Li2MgCdN2 (R3m)

Li2MgCdN2 was derived from Li2MgZnN2 (R3m; itself a constructed crystal) by replacing Zn by Cd.

r2SCAN: meta-GGA DFT (VASP), gave the structure
HSE06: hybrid DFT (Quantum ESPRESSO), at the r2SCAN geometry

Computing times, on virtual CPUs of a shared AMD EPYC server
Method | k-points | One run
r2SCAN (VASP) | 9×9×9 | not given
r2SCAN+rVV10 (VASP) | 9×9×9 | not given
LMBJ (VASP) | 9×9×9 | not given
r2SCANh (VASP) | 5×5×5 | not given
HSE06 (Quantum ESPRESSO) | 5×5×5 | 23 min on 16 CPUs
RPA@r2SCAN (VASP) | n/a | not given
One run is the wall time to compute the 6-atom cell from scratch, at fixed geometry with those k-points, plus any analysis of its bands, orbitals and charges, which differs between methods. The RPA's time for a cell covers about twenty starts of its program, on the primitive cell and several k-meshes, which count as one run.

For the thermal conductivity, force constants were fitted to randomly displaced supercells, with k-meshes of their own, for the phonons' Boltzmann equation with three-phonon, four-phonon and isotope scattering. The crystal is perfect, ordered and at its 0 K volume, and conduction and scattering by electrons are left out. With r2SCAN or PBEsol, half of about 90 measured crystals came within a fifth and nine in ten within a factor of 2, not counting the softest and most anharmonic, for which no value is given. Heat that tunnels between modes is added, by Wigner's formula. Where no program gave Born charges under r2SCAN, PBEsol's were used, which in eleven tests changed a value by up to 4%. Where vibrations are sensitive to thermal motion, as here, PBEsol has typically come out a sixth too low. A random alloy can conduct several times less than an ordered one, and tens of times less if its masses differ widely. A learned potential lacks long-range dipole forces, and is typically 10 to 25% from DFT.

The crystal is trigonal (R3m). Its primitive cell in POSCAR format:
Li2MgCdN2
1.0
1.7962 3.1111 0
-1.7962 3.1111 0
0 -2.0741 6.087
Li N Mg Cd
2 2 1 1
Direct
0.0052 0.0052 0.0155
0.5006 0.5006 0.5019
0.6407 0.6407 0.922
0.1249 0.1249 0.3747
0.7548 0.7548 0.2645
0.2535 0.2535 0.7605

Property | Method and value
Band gap (eV) | r2SCAN gives 0.87, HSE06 gives 1.36
Formation energy (eV/atom) | r2SCAN gives −0.453
Volume per atom (Å³) | r2SCAN gives 11.34
Mean lattice thermal conductivity at 300 K (W/(m K)) | r2SCAN gives 4.44

In r2SCAN the gap is direct; the valence edge is mainly N p; the conduction edge is mainly N s and Cd s. Local-orbital LDA in the program SIESTA disagrees on the formation energy, giving −0.671 eV/atom. WC in the program GPAW disagrees on the band gap, giving 0.43 eV.

At 0 K, PBEsol in the program Quantum ESPRESSO finds no imaginary vibration at the zone centre. The RPA's numerical error is about 5 meV per atom in a crystal with a clear gap and 15 in one without, or at times three times that, so it doesn't resolve smaller differences. In RPA@r2SCAN (VASP), at the r2SCAN geometry, this crystal's formation energy from the elements is −0.398 eV/atom.